Relaxed structures: amorphous SiO2/HfO2 with an oxide layer of 50% Ba and 50% Zr

Each slab has the added oxide between SiO2 below and HfO2 above. Learned potentials melted, quenched and relaxed it. DFT then relaxed only its middle, for up to 12 steps.

A slab (Ba4Hf24O108Si24Zr4), relaxed in r2SCAN:
164
Lattice="10.5 0 0 0 10.5 0 0 0 29" pbc="T T F"
O 10.41 6.859 5.043
O 7.79 6.24 5.052
O 4.939 6.402 5.104
O 6.233 4.165 5.277
O 9.533 4.225 5.383
O 2.525 7.428 5.427
O 0.733 9.463 5.414
O 2.498 0.951 5.592
Si 6.339 5.727 5.607
Si 9.263 5.832 5.635
O 10.414 1.648 5.699
O 7.831 2.153 5.674
O 5.089 1.95 5.836
Si 0.988 7.881 5.763
Si 1.001 0.464 6.04
Si 6.422 2.822 6.145
Si 9.294 2.764 6.108
Si 3.802 6.824 6.219
Si 3.625 1.691 6.504
O 2.949 3.075 6.991
O 6.349 5.993 7.214
O 4.55 7.909 7.184
O 3.467 5.588 7.253
O 9.305 6.053 7.259
O 0.857 7.606 7.365
O 0.977 0.293 7.646
O 1.061 4.887 7.602
O 3.947 0.714 7.737
O 9.174 3.035 7.732
O 6.599 3.22 7.732
O 7.126 8.416 7.689
Si 2.572 4.368 7.865
Si 5.906 7.375 7.919
Si 0.24 6.236 7.995
O 9.079 9.995 8.378
O 6.504 0.295 8.482
Si 7.905 3.385 8.709
Si 7.565 9.588 8.708
Si 0.043 10.476 8.909
Si 4.897 0.303 8.987
O 2.711 3.961 9.427
O 8.231 4.82 9.473
O 0.388 6.475 9.548
O 5.758 6.974 9.461
O 4.375 9.344 9.501
O 10.395 1.312 9.814
O 0.736 9.395 9.881
O 7.72 2.383 9.96
O 7.322 9.018 10.243
O 4.735 1.295 10.271
O 2.728 7.233 10.422
Si 6.464 7.697 10.716
Si 3.725 8.453 10.737
Si 2.471 3.809 11.027
Si 8.487 5.398 10.99
Si 1.095 6.508 11.021
Si 0.159 1.578 11.385
O 7.511 6.665 11.359
Si 1.2 9.333 11.447
O 1.381 2.652 11.474
Si 7.806 2.654 11.551
O 1.927 5.203 11.62
O 9.956 5.681 11.563
O 5.152 8.125 11.611
O 2.814 9.491 11.615
O 3.934 3.38 11.668
Si 4.733 1.912 11.784
O 9.243 2.063 12.039
O 7.813 4.231 11.962
O 0.765 7.846 11.964
O 0.573 0.184 12.144
O 6.391 2.117 12.157
O 4.227 1.155 13.07
Ba 6.348 10.034 13.601
O 8.823 8.702 13.789
Ba 5.414 4.505 14.121
Ba 9.065 6.16 14.174
O 6.572 6.795 14.451
O 8.383 0.904 14.58
O 3.842 6.629 15.025
Ba 2.199 1.753 15.178
Zr 9.124 9.639 15.373
O 0.1 3.421 15.498
O 0.736 6.021 15.494
O 7.617 3.826 15.714
O 3.826 3.619 15.816
O 0.676 8.802 15.757
Hf 8.991 2.277 15.89
Hf 2.16 7.317 15.858
Zr 5.513 7.472 15.873
O 3.97 9.039 15.966
O 7.092 9.261 16.003
O 10.483 0.676 16.313
Hf 0.407 4.776 17.063
O 5.679 5.837 17.222
O 9.016 5.965 17.247
O 8.166 1.104 17.426
O 2.381 5.841 17.354
Zr 3.863 4.26 17.624
O 1.905 3.329 17.698
Hf 7.471 4.528 17.675
O 2.177 8.281 17.736
O 9.147 8.863 17.681
Zr 0.6 9.72 17.738
O 5.742 3.35 17.803
O 9.273 3.409 17.753
O 2.458 0.446 17.934
O 5.661 8.329 17.869
Hf 3.916 9.532 17.886
O 5.359 0.41 18.082
Hf 7.243 9.809 18.089
O 0.382 5.888 18.997
Hf 9.175 7.137 19.025
O 0.189 0.686 19.114
Hf 9.062 1.916 19.218
Hf 1.853 2.01 19.204
Hf 5.821 1.977 19.246
Hf 2.134 6.888 19.248
O 7.424 5.906 19.265
Hf 5.658 6.881 19.266
O 3.94 5.785 19.361
O 3.835 2.792 19.506
O 7.44 3.252 19.633
O 0.412 8.374 19.606
O 7.437 8.405 19.65
O 7.405 0.648 19.678
O 3.845 8.434 19.674
O 0.3 3.112 19.786
O 2.124 1.982 21.322
O 5.622 1.981 21.322
O 9.123 1.981 21.323
O 2.121 7.231 21.323
O 5.624 7.231 21.325
O 9.123 7.231 21.325
O 2.127 4.507 21.515
O 5.623 4.506 21.519
O 9.124 4.505 21.522
O 2.124 9.757 21.518
O 5.626 9.756 21.518
O 9.123 9.755 21.523
Hf 0.375 3.393 21.806
Hf 3.874 3.392 21.807
Hf 7.373 3.393 21.807
Hf 0.374 8.642 21.81
Hf 3.874 8.643 21.807
Hf 7.374 8.642 21.812
Hf 2.125 0.729 22.905
Hf 5.625 0.727 22.905
Hf 9.124 0.728 22.907
Hf 2.126 5.977 22.905
Hf 5.623 5.977 22.908
Hf 9.125 5.977 22.908
O 0.375 2.019 23.276
O 3.874 2.02 23.278
O 7.37 2.019 23.278
O 0.377 4.827 23.331
O 3.875 4.83 23.334
O 7.372 4.83 23.332
O 0.374 7.267 23.28
O 3.87 7.27 23.277
O 7.373 7.27 23.283
O 0.375 10.08 23.332
O 3.875 10.08 23.332
O 7.373 10.08 23.337

A slab (Ba4Hf24O108Si24Zr4), relaxed in r2SCAN:
164
Lattice="10.5 0 0 0 10.5 0 0 0 29" pbc="T T F"
O 8.519 3.264 5.228
O 7.074 5.351 5.157
O 4.987 6.878 5.317
O 9.658 9.838 5.348
O 0.181 1.954 5.496
O 0.359 4.674 5.508
O 10.15 7.222 5.519
O 5.812 2.971 5.595
O 3.707 4.437 5.631
O 2.232 6.563 5.587
O 7.643 7.976 5.597
Si 7.146 3.866 5.825
Si 6.57 6.749 5.807
Si 9.993 3.36 5.919
Si 3.713 6.039 5.979
Si 9.18 8.419 6.024
Si 0.029 0.477 6.148
Si 0.732 6.16 6.088
O 3.584 1.677 6.24
Si 4.358 3.107 6.329
O 1.559 10.446 6.356
Si 2.772 0.63 7.198
O 7.267 3.893 7.45
O 6.54 6.491 7.395
O 9.819 3.483 7.531
O 9.779 0.637 7.592
O 3.912 6.239 7.583
O 9.44 8.628 7.643
O 0.684 6.24 7.718
O 6.374 9.765 7.734
O 3.672 9.899 7.8
O 4.418 3.445 7.899
O 2.139 1.494 8.426
Si 8.556 4.02 8.405
Si 5.299 6.483 8.407
O 6.352 1.689 8.644
Si 4.999 9.402 8.584
O 8.817 5.601 8.728
Si 9.726 9.904 8.669
Si 6.862 0.187 9.017
O 4.858 7.914 9.035
Si 10.326 6.091 9.083
Si 5.121 2.631 9.188
O 0.551 9.523 9.467
O 8.37 10.329 9.515
O 5.803 5.714 9.699
O 8.482 3.182 9.754
O 0.753 5.047 9.872
Si 2.363 1.702 10.027
O 3.981 1.839 10.037
O 5.608 10.147 9.962
O 10.109 7.313 10.156
O 5.918 3.32 10.459
O 3.485 4.636 10.525
Si 0.575 8.471 10.723
O 1.625 2.924 10.782
Si 1.917 4.512 10.827
O 1.793 0.523 10.972
Si 7.49 3.328 11.009
O 1.964 7.825 11.233
Zr 5.153 5.175 11.534
O 7.734 1.975 11.842
O 7.576 4.754 11.755
O 0.028 9.378 11.975
O 1.743 5.333 12.246
O 4.088 6.755 12.227
Si 0.869 0.297 12.321
Si 2.48 6.783 12.424
O 10.173 1.328 12.791
Si 8.59 1.692 13.224
O 5.592 4.241 13.285
Ba 4.167 9.412 13.405
O 1.941 0.139 13.463
Zr 7.494 4.975 13.903
O 2.22 7.394 13.88
O 7.87 0.514 14.033
O 8.477 3.097 14.032
O 6.525 6.849 14.162
Ba 9.323 8.867 14.497
O 9.136 6.046 14.554
Ba 6 2.106 15.264
Ba 1.515 1.837 15.351
O 4.044 0.417 15.538
O 4.166 8.196 15.805
O 6.984 4.793 15.882
Si 10.033 5.918 15.87
Zr 5.691 6.686 15.935
Zr 2.446 7.01 15.928
O 0.423 7.261 15.921
O 0.312 10.241 15.903
O 0.541 4.657 15.963
O 3.94 5.542 16
Hf 3.925 9.894 17.21
O 6.41 8.142 17.267
O 9.255 5.88 17.381
O 2.207 8.535 17.4
O 2.27 0.568 17.647
O 5.619 3.221 17.596
O 2.284 3.325 17.646
O 9.184 8.572 17.648
O 5.809 0.353 17.654
O 9.241 3.382 17.743
O 9.054 0.583 17.752
O 2.195 5.929 17.826
Hf 0.411 9.793 17.781
Hf 7.452 4.42 17.941
O 5.717 5.749 17.879
Hf 3.958 4.531 18.048
Hf 0.536 4.415 18.073
Hf 7.543 9.724 18.136
O 4.182 8.343 18.97
Hf 2.291 1.842 19.228
Hf 5.651 1.81 19.204
Hf 9.214 1.917 19.228
Hf 5.827 7.223 19.247
Hf 9.301 7.168 19.175
Hf 2.376 7.36 19.238
O 0.555 8.247 19.348
O 7.392 2.989 19.386
O 0.531 2.968 19.469
O 3.984 3.079 19.497
O 7.624 5.751 19.547
O 0.47 0.488 19.588
O 3.985 0.544 19.642
O 0.315 5.705 19.639
O 7.522 8.331 19.615
O 7.425 0.51 19.721
O 3.964 5.835 19.683
O 2.231 1.665 21.322
O 5.736 1.661 21.322
O 9.233 1.664 21.325
O 2.23 6.916 21.324
O 5.735 6.912 21.319
O 9.236 6.913 21.319
O 2.234 4.386 21.519
O 5.734 4.384 21.512
O 9.235 4.385 21.521
O 2.233 9.637 21.521
O 5.735 9.634 21.515
O 9.233 9.636 21.516
Hf 3.984 0.249 21.805
Hf 0.482 0.251 21.808
Hf 7.484 0.251 21.806
Hf 0.484 5.501 21.808
Hf 3.984 5.5 21.803
Hf 7.484 5.499 21.802
Hf 2.234 2.913 22.908
Hf 5.734 2.914 22.905
Hf 9.233 2.913 22.912
Hf 2.233 8.164 22.909
Hf 5.734 8.162 22.905
Hf 9.233 8.163 22.905
O 0.483 1.619 23.283
O 3.983 1.617 23.277
O 7.484 1.619 23.282
O 0.484 4.061 23.335
O 3.985 4.059 23.33
O 7.48 4.061 23.332
O 0.481 6.868 23.282
O 3.986 6.866 23.278
O 7.485 6.868 23.275
O 0.481 9.311 23.333
O 3.984 9.308 23.332
O 7.482 9.31 23.332

A slab (Ba4Hf24O108Si24Zr4), relaxed in r2SCAN:
164
Lattice="10.5 0 0 0 10.5 0 0 0 29" pbc="T T F"
O 1.726 0.815 5.119
O 8.563 4.352 5.172
O 9.904 9.843 5.24
O 4.494 1.259 5.317
O 8.873 7.211 5.252
O 7.326 1.817 5.443
O 9.898 2.016 5.477
O 2.766 3.223 5.5
O 5.592 3.574 5.724
Si 0.227 0.651 5.781
Si 2.967 1.622 5.811
Si 8.208 5.837 5.828
O 6.58 5.995 5.781
Si 8.563 2.838 5.858
Si 5.797 2.002 5.985
O 1.761 5.754 6.005
Si 9.53 8.482 6.067
Si 2.728 4.519 6.454
Si 5.654 4.928 6.589
O 0.451 7.987 6.621
O 4.114 5.325 6.715
Si 1.43 6.865 7.156
O 8.553 8.902 7.281
O 0.432 0.506 7.396
O 2.876 1.287 7.405
O 8.64 5.703 7.399
O 8.455 3.114 7.472
O 5.712 1.647 7.556
O 2.737 7.598 7.786
O 2.188 3.916 7.869
O 6.353 4.644 8.036
Si 7.969 4.474 8.246
Si 1.719 0.686 8.38
O 0.811 6.047 8.408
O 6.681 10.021 8.699
Si 8.082 9.222 8.778
O 4.665 8.75 8.898
Si 5.947 0.987 9.032
O 2.199 9.803 8.998
Si 1.681 4.855 9.114
Si 3.091 8.499 9.052
O 7.25 7.834 9.312
O 4.496 1.408 9.689
O 1.203 1.475 9.707
O 8.37 4.422 9.801
Si 5.799 8.21 9.933
O 9.227 9.282 9.912
O 0.522 4.219 10.041
O 2.926 5.272 10.062
O 9.666 6.59 10.229
O 6.882 1.227 10.393
Si 9.71 5.026 10.531
O 5.201 6.76 10.466
O 2.846 7.797 10.487
Si 3.634 6.447 10.956
Si 9.5 8.017 10.981
O 5.872 9.31 11.136
Si 4.376 2.174 11.16
Si 1.35 1.521 11.332
O 4.999 3.588 11.497
O 2.772 2.283 11.575
O 0.437 8.309 11.616
Si 6.365 0.291 11.7
O 0.102 2.304 12.033
O 9.581 4.772 12.129
O 8.412 7.777 12.129
O 1.467 0.133 12.153
O 5.01 1.055 12.188
Ba 6.662 5.444 12.292
O 3.723 6.305 12.544
O 7.44 0.062 12.842
Si 0.894 9.255 12.849
Si 10.106 3.488 13.056
O 6.15 7.776 13.555
O 2.042 8.471 13.667
Zr 7.852 8.822 13.85
O 10.1 9.562 13.785
O 8.743 3.103 13.862
Zr 4.142 8.104 13.875
Ba 3.665 3.35 14.018
O 0.787 3.846 14.068
O 4.405 9.969 14.459
O 5.988 4.826 14.826
O 5.918 2.118 14.861
Ba 0.344 6.393 15.097
Ba 0.023 1.066 15.384
Zr 7.435 3.382 15.409
O 8.751 7.844 15.53
O 4.183 7.223 15.571
O 6.997 9.603 15.571
Hf 5.427 0.478 15.74
O 3.315 4.692 16.179
O 8.231 1.739 16.348
O 8.539 4.912 16.275
Hf 5.061 5.681 16.383
O 3.782 1.37 16.545
Hf 7.868 8.53 17.131
O 6.187 3.932 17.503
O 1.282 0.361 17.617
O 1.086 6.446 17.573
O 6.488 6.91 17.563
O 6.346 0.009 17.751
O 1.158 3.287 17.799
Hf 2.421 5.008 17.959
O 9.107 9.976 18.002
Hf 2.672 1.784 18.122
Zr 8.013 5.219 18.156
Hf 8.037 1.273 18.266
O 4.134 6.029 18.314
O 8.977 7.176 18.284
O 8.613 3.248 18.438
O 3.577 3.566 18.852
O 4.195 8.643 19.247
O 4.206 1.31 19.34
Hf 5.434 3.294 19.34
Hf 0.171 6.773 19.327
Hf 0.306 10.394 19.267
Hf 10.395 3.289 19.446
Hf 5.407 7.087 19.413
Hf 5.32 10.201 19.47
O 9.466 5.127 19.645
O 9.506 1.4 19.656
O 6.684 1.663 19.809
O 6.474 5.12 19.83
O 1.018 8.579 19.81
O 1.472 1.585 19.894
O 1.474 5.132 19.857
O 6.748 8.626 19.854
O 0.238 3.35 21.51
O 5.488 3.35 21.516
O 0.236 6.852 21.512
O 5.486 6.853 21.517
O 0.236 10.35 21.511
O 5.485 10.351 21.517
O 2.767 3.351 21.71
O 8.015 3.352 21.714
O 2.765 6.851 21.711
O 8.013 6.854 21.715
O 2.764 10.352 21.711
O 8.013 10.352 21.714
Hf 1.653 1.602 21.994
Hf 6.902 1.603 22.002
Hf 1.654 5.1 21.995
Hf 6.904 5.102 22
Hf 1.652 8.601 21.995
Hf 6.9 8.603 22.004
Hf 4.239 3.35 23.101
Hf 9.491 3.351 23.098
Hf 4.237 6.85 23.101
Hf 9.489 6.852 23.098
Hf 4.236 10.351 23.101
Hf 9.489 10.351 23.098
O 0.284 1.602 23.466
O 3.091 1.602 23.524
O 5.533 1.601 23.474
O 8.344 1.602 23.527
O 0.285 5.099 23.466
O 3.093 5.101 23.525
O 5.533 5.101 23.471
O 8.345 5.104 23.526
O 0.284 8.602 23.469
O 3.091 8.601 23.523
O 5.532 8.601 23.476
O 8.344 8.603 23.527

A slab (Ba4Hf24O108Si24Zr4), relaxed in r2SCAN:
164
Lattice="10.5 0 0 0 10.5 0 0 0 29" pbc="T T F"
O 9.453 1.031 5.202
O 2.692 1.472 5.215
O 0.976 9.902 5.194
O 3.265 4.152 5.437
O 9.105 8.671 5.401
O 3.424 9.337 5.388
O 4.354 6.725 5.46
O 8.498 3.562 5.584
Si 9.963 10.041 5.714
O 0.69 3.065 5.833
Si 2.359 10.477 5.809
O 5.934 4.643 5.872
O 8.193 6.123 5.928
Si 9.647 2.476 5.997
Si 2.338 2.895 5.965
Si 4.397 5.188 6.075
Si 4.208 8.184 6.207
Si 7.524 4.675 6.312
Si 8.807 7.499 6.534
O 5.645 8.907 6.486
O 9.979 10.101 7.336
O 2.252 0.192 7.442
O 10.143 7.243 7.397
O 2.799 2.696 7.521
O 9.347 2.107 7.56
O 3.961 5.355 7.644
O 3.351 7.867 7.561
O 7.769 8.031 7.641
O 7.481 0.161 7.688
Si 6.704 9.219 7.671
O 7.533 4.379 7.899
Si 9.003 0.622 8.117
Si 2.952 1.328 8.386
Si 3.072 6.487 8.396
O 1.5 6.109 8.529
O 4.458 0.77 8.65
Si 0.427 7.362 8.841
O 5.794 8.74 8.977
O 6.392 2.482 9.366
Si 7.261 3.857 9.386
O 1.379 8.419 9.631
O 9.138 0.563 9.697
O 2.187 1.563 9.784
O 3.838 6.779 9.791
Si 5.4 1.317 9.89
O 9.67 7.329 9.909
O 6.393 5.007 10.102
Si 4.869 8.061 10.113
O 8.664 3.627 10.158
O 6.305 0.207 10.627
O 3.932 9.151 10.817
O 4.412 1.883 11.041
Si 9.556 0.648 11.248
O 5.76 7.319 11.237
Si 9.446 8.222 11.244
Si 2.759 1.904 11.31
O 7.926 8.734 11.279
O 10.335 9.678 11.441
Si 6.344 5.823 11.494
Zr 2.078 9.268 11.496
O 10.256 2.062 11.553
Si 9.286 3.42 11.655
Si 7.09 10 11.844
O 2.475 3.253 12.044
O 2.279 0.595 12.14
O 10.165 4.756 12.098
O 7.833 6.07 12.065
O 8.278 0.543 12.243
Ba 2.786 5.64 12.17
O 9.963 7.356 12.499
O 5.447 5.09 12.581
O 8.203 3.226 12.782
Si 9.245 5.916 12.87
O 2.113 8.215 13.149
O 6.164 9.717 13.104
Ba 5.793 2.618 13.385
O 4.362 0.586 14.441
O 8.995 5.71 14.403
O 3.636 5.941 14.541
Si 5.358 9.806 14.556
Ba 6.367 6.194 14.818
O 4.505 8.447 14.773
Ba 9.437 3.278 15.173
Zr 2.552 8.112 15.199
O 6.933 3.467 15.497
O 6.451 9.939 15.71
O 1.762 2.994 15.83
O 4.356 3.086 15.775
O 1.982 10.065 15.774
Hf 3.14 1.368 15.898
Zr 3.089 4.722 15.942
O 1.566 6.448 15.893
Hf 6.09 3.052 17.193
O 4.702 1.02 17.26
O 4.694 5.275 17.262
O 10.232 1.355 17.501
O 10.184 4.655 17.53
O 7.305 1.423 17.624
O 2.321 8.263 17.573
O 10.316 8.32 17.561
O 7.232 4.846 17.737
O 7.493 8.15 17.68
O 4.998 8.221 17.654
O 2.255 1.316 17.782
O 2.195 4.753 17.822
Zr 6.228 9.979 17.775
Hf 0.908 6.557 17.893
Hf 0.95 10.027 17.886
Hf 0.92 3.015 18.054
Hf 6.173 6.594 18.197
O 4.731 3.097 18.929
Hf 8.753 1.344 19.116
Hf 8.768 4.715 19.148
Hf 8.903 8.311 19.131
Hf 3.719 1.3 19.196
Hf 3.648 4.806 19.229
Hf 3.608 8.318 19.164
O 9.931 6.502 19.298
O 10 10.09 19.315
O 4.786 10.08 19.364
O 10.008 3.013 19.463
O 7.497 10.05 19.514
O 4.759 6.516 19.598
O 2.205 6.589 19.568
O 2.219 9.996 19.557
O 2.268 3.037 19.661
O 7.525 3.046 19.651
O 7.492 6.536 19.698
O 3.393 1.296 21.286
O 8.644 1.295 21.287
O 3.393 4.789 21.284
O 8.642 4.792 21.288
O 3.391 8.294 21.281
O 8.64 8.293 21.286
O 0.865 1.298 21.482
O 6.115 1.29 21.475
O 0.863 4.793 21.48
O 6.114 4.787 21.48
O 0.863 8.294 21.482
O 6.113 8.289 21.478
Hf 1.982 3.046 21.77
Hf 7.232 3.04 21.768
Hf 1.977 6.543 21.765
Hf 7.228 6.539 21.769
Hf 1.979 10.046 21.768
Hf 7.23 10.041 21.768
Hf 4.647 1.289 22.869
Hf 9.896 1.295 22.873
Hf 4.644 4.787 22.869
Hf 9.895 4.792 22.872
Hf 4.641 8.289 22.866
Hf 9.892 8.292 22.872
O 3.352 3.044 23.245
O 8.601 3.043 23.245
O 3.348 6.544 23.237
O 8.597 6.546 23.244
O 3.349 10.04 23.241
O 8.598 10.043 23.244
O 0.544 3.046 23.298
O 5.794 3.036 23.294
O 0.54 6.542 23.294
O 5.788 6.537 23.293
O 0.54 10.045 23.293
O 5.791 10.039 23.291

A slab (Ba4Hf24O108Si24Zr4), relaxed in r2SCAN:
164
Lattice="10.5 0 0 0 10.5 0 0 0 30" pbc="T T F"
O 9.097 1.572 5.481
O 8.231 4.339 5.57
O 7.171 6.848 5.571
O 8.261 9.441 5.627
O 0.413 10.182 5.87
Si 9.341 0.075 6.132
O 5.529 4.785 6.242
O 3.192 10.084 6.222
Si 8.939 3.014 6.273
Si 7.1 5.345 6.252
Si 7.196 8.347 6.259
O 5.653 8.899 6.277
O 5.599 0.946 6.456
O 2.897 3.779 6.694
O 10.487 3.394 6.784
Si 4.717 10.113 6.842
Si 1.708 10.411 6.854
O 1.726 1.472 7.293
O 7.702 2.66 7.297
Si 4.393 4.19 7.3
Si 1.526 3.075 7.358
Si 6.295 1.896 7.594
O 9.164 0.213 7.75
O 7.541 5.536 7.811
O 7.702 8.119 7.789
O 5.116 2.912 7.996
O 1.435 9.415 8.111
O 4.138 5.215 8.533
O 4.487 10.1 8.451
O 6.744 0.899 8.785
Si 7.386 6.855 8.755
O 1.603 3.578 8.891
Si 8.28 0.438 9.07
O 5.848 6.997 9.254
Si 1.593 8.976 9.629
Si 5.042 5.698 9.783
O 9.053 1.54 9.935
O 0.683 7.68 9.895
O 3.128 8.477 9.873
O 8.345 6.798 10.044
Si 4.293 9.61 9.974
O 8.104 9.713 10.125
O 6.192 4.631 10.197
Si 1.212 3.811 10.429
O 0.273 5.144 10.377
O 1.215 10.217 10.617
O 5.623 9.103 10.704
O 3.688 0.185 11.02
Si 0.571 6.56 11.015
O 4.205 6.113 11.092
O 0.365 2.711 11.211
O 8.313 3.547 11.313
O 2.555 4.092 11.295
Si 7.032 9.599 11.339
Si 9.306 2.26 11.362
Si 6.946 4.314 11.607
Si 8.279 6.95 11.658
Si 2.297 10.409 11.861
Si 3.115 5.402 12.077
O 1.809 6.44 12.069
O 9.877 7.019 12.057
O 7.53 8.272 12.169
O 7.475 5.725 12.318
O 6.765 0.221 12.425
O 5.896 3.671 12.586
O 9.09 1.509 12.748
O 2.112 9.039 12.697
O 2.262 1.136 12.895
O 3.731 5.198 13.526
Zr 0.657 8.001 13.818
Ba 5.143 8.32 13.814
Hf 7.625 1.032 14.143
Si 2.897 1.022 14.42
Zr 5.064 3.742 14.43
O 9.346 8.234 14.509
O 3.653 2.456 14.704
O 3.829 10.286 14.74
O 1.07 6.401 14.833
O 6.817 2.69 14.855
O 6.67 10.034 15.126
O 9.08 0.327 15.365
O 1.588 1.243 15.353
O 1.329 8.984 15.505
O 6.871 7.385 15.66
Hf 8.048 8.876 16.001
Ba 1.518 3.776 16.102
O 5.127 4.83 16.133
Ba 7.845 5.079 16.053
Hf 0.253 0.286 16.415
Zr 0.994 7.316 16.675
O 2.905 6.661 17.046
O 10.178 2.145 17.063
O 10.168 5.764 17.054
O 9.92 8.857 17.096
Ba 4.586 9.485 17.288
Hf 4.357 5.648 17.868
O 2.912 1.041 18.127
O 7.636 9.183 18.213
O 3.958 3.571 18.415
O 5.493 7.134 18.356
O 0.557 0.174 18.507
O 5.406 1.065 18.57
O 0.962 3.955 18.643
O 7.813 5.36 18.619
O 0.777 7.427 18.746
Si 4.076 1.965 18.798
O 7.827 2.314 18.808
Hf 9.857 2.143 19.022
Zr 9.915 5.612 19.067
Hf 9.672 9.112 19.103
O 3.259 5.753 19.694
O 3.148 9.116 19.651
Hf 6.883 7.376 19.815
O 8.916 7.361 19.826
O 8.966 0.358 19.878
Hf 6.961 0.568 19.892
Hf 2.045 0.336 19.987
Hf 2.26 3.945 20.113
Hf 7.324 3.905 20.084
O 9.304 3.897 20.065
Hf 2.183 7.46 20.178
O 3.401 2.058 20.309
O 0.843 2.082 20.531
O 6.225 9.187 20.517
O 0.888 5.65 20.642
O 6.173 5.617 20.597
O 0.745 9.175 20.622
O 6.185 2.266 20.683
O 2.063 0.418 22.235
O 7.315 0.426 22.242
O 2.065 3.922 22.236
O 7.315 3.916 22.241
O 2.064 7.42 22.24
O 7.314 7.42 22.241
O 4.787 0.422 22.431
O 10.036 0.42 22.43
O 4.787 3.92 22.434
O 10.037 3.922 22.433
O 4.788 7.42 22.435
O 10.036 7.421 22.434
Hf 0.651 2.171 22.717
Hf 5.904 2.171 22.727
Hf 0.652 5.672 22.722
Hf 5.901 5.67 22.724
Hf 0.652 9.171 22.721
Hf 5.902 9.172 22.722
Hf 3.315 0.419 23.82
Hf 8.568 0.42 23.825
Hf 3.315 3.918 23.823
Hf 8.567 3.919 23.826
Hf 3.316 7.419 23.824
Hf 8.566 7.42 23.825
O 2.021 2.171 24.19
O 4.462 2.168 24.249
O 7.272 2.174 24.204
O 9.715 2.169 24.246
O 2.021 5.671 24.197
O 4.463 5.669 24.249
O 7.272 5.672 24.197
O 9.714 5.67 24.248
O 2.021 9.175 24.195
O 4.462 9.17 24.246
O 7.272 9.174 24.195
O 9.714 9.171 24.248

A slab (Ba4Hf24O108Si24Zr4), relaxed in r2SCAN:
164
Lattice="10.5 0 0 0 10.5 0 0 0 30" pbc="T T F"
O 8.393 4.509 5.466
O 8.244 7.063 5.456
O 7.973 9.884 5.54
O 0.347 5.81 5.677
O 7.394 2.097 5.808
O 5.726 4.216 5.941
O 3.001 4.612 5.97
Si 9.213 5.822 5.992
O 9.852 1.128 6.144
Si 7.237 3.66 6.245
Si 8.248 0.815 6.317
Si 8.273 8.459 6.297
O 0.649 3.451 6.388
Si 1.443 4.853 6.48
O 4.195 2.248 6.577
Si 4.308 3.884 6.664
O 9.821 8.393 6.734
Si 0.405 1.994 7.024
O 1.873 1.411 7.275
O 1.326 9.439 7.544
O 9.158 5.789 7.619
Si 3.43 1.327 7.665
O 7.431 8.527 7.713
O 3.8 10.243 7.769
O 7.784 0.582 7.87
O 7.485 3.846 7.857
O 1.698 5.361 8.011
Si 0.031 8.687 8.137
O 4.382 4.26 8.268
O 3.086 7.684 8.331
O 10.147 2.132 8.42
Si 2.68 9.255 8.392
Si 8.338 4.94 8.715
Si 7.905 9.722 8.751
Si 1.965 6.646 8.95
O 0.535 7.417 9.007
O 3.798 1.893 9.137
O 9.495 9.501 9.081
O 7.435 5.877 9.652
Si 4.495 3.291 9.772
O 9.364 4.242 9.755
Si 9.813 2.664 9.859
O 2.488 9.394 10.03
O 7.042 10.224 10.044
O 5.914 2.369 10.287
O 8.546 1.859 10.4
O 5.176 4.744 10.546
O 2.353 6.699 10.543
Si 7.043 1.271 10.651
O 0.656 2.692 10.698
Si 6.211 5.917 10.711
O 5.955 7.528 10.971
O 3.326 3.283 11.052
Si 2.203 8.252 11.192
Si 1.879 3.019 11.717
O 0.702 8.465 11.713
O 7.075 1.076 12.291
Ba 9.479 5.35 12.263
O 6.836 5.815 12.296
O 3.254 8.407 12.437
O 1.414 4.347 12.529
Si 6.692 7.514 12.474
O 1.825 1.734 12.721
O 8.144 8.132 12.771
O 9.749 0.57 12.878
O 8.761 3.037 13.103
Si 8.375 1.479 13.217
Zr 10.174 8.809 13.397
Ba 5.484 3.646 13.539
O 5.579 7.88 13.588
Si 0.695 1.08 13.695
Si 3.922 7.752 13.756
O 0.324 6.931 13.884
O 3.422 6.214 13.954
O 1.184 10.096 14.109
Zr 1.726 5.035 14.426
O 8.016 1.284 14.776
O 0.244 2.013 14.905
O 2.929 3.565 14.935
O 7.384 4.24 15.068
O 10.209 4.747 15.079
O 3.721 8.345 15.269
Hf 8.979 3.104 15.427
O 9.736 8.735 15.402
Hf 9.978 6.772 15.82
O 4.966 5.071 15.858
O 8.049 6.638 16.006
Ba 7.161 9.324 16.141
O 1.722 6.181 16.2
O 5.472 2.214 16.252
Hf 3.831 6.648 16.493
Hf 3.925 3.316 16.638
Zr 6.888 5.184 16.821
Ba 1.654 9.925 16.754
O 8.359 3.593 17.336
O 5.628 7.024 17.432
O 7.894 0.721 17.721
O 2.64 2.028 17.687
O 10.382 7.122 17.763
O 3.19 4.904 17.878
O 0.276 1.304 17.983
O 5.532 3.946 18.149
O 2.964 7.582 18.091
Hf 6.361 1.998 18.185
O 5.01 0.557 18.307
O 0.602 4.005 18.259
Hf 1.421 5.926 18.556
O 7.844 8.49 18.619
Si 1.214 2.518 18.736
O 7.906 5.762 18.805
Hf 9.193 0.939 19.194
Hf 6.282 7.506 19.34
Zr 9.009 4.129 19.447
Hf 9.379 7.54 19.486
O 7.847 2.424 19.636
Hf 3.673 1.018 19.651
Hf 4.086 4.37 19.716
O 2.458 9.964 19.73
O 2.455 2.698 19.903
O 9.804 9.665 19.885
O 1.033 7.694 19.953
Hf 3.034 8.075 20.031
O 0.024 2.384 20.061
O 5.116 2.459 20.1
O 10.245 5.652 20.097
O 5.168 5.979 20.137
O 5.093 8.91 20.096
O 2.564 5.826 20.208
O 7.315 7.03 21.111
O 9.611 7.763 21.548
O 9.075 3.785 21.601
O 3.948 4.16 21.727
O 6.579 0.779 21.837
O 6.476 4.226 21.846
Hf 10.373 9.69 21.802
O 3.965 0.781 21.887
O 9.286 0.883 21.865
O 4.015 7.63 21.852
O 1.194 4.253 22.07
Hf 0.524 6.249 22.053
Hf 5.455 2.507 22.223
Hf 0.123 2.451 22.33
Hf 5.561 6.04 22.253
O 1.266 0.594 22.395
O 1.287 8.198 22.6
Hf 5.362 9.72 22.566
Hf 8.137 7.462 22.925
O 6.161 7.989 23.055
Hf 8.048 4.154 23.248
O 9.44 5.886 23.261
Hf 7.915 0.84 23.401
Hf 2.741 4.256 23.373
O 8.876 9.361 23.363
Hf 2.841 0.976 23.534
Hf 2.982 7.603 23.51
O 6.809 2.593 23.731
O 4.088 2.577 23.763
O 7.01 5.828 23.75
O 4.167 5.868 23.772
O 1.712 6.011 23.814
O 9.284 2.51 23.883
O 1.611 2.586 23.935
O 3.542 9.558 23.958
O 6.299 10.397 24.141
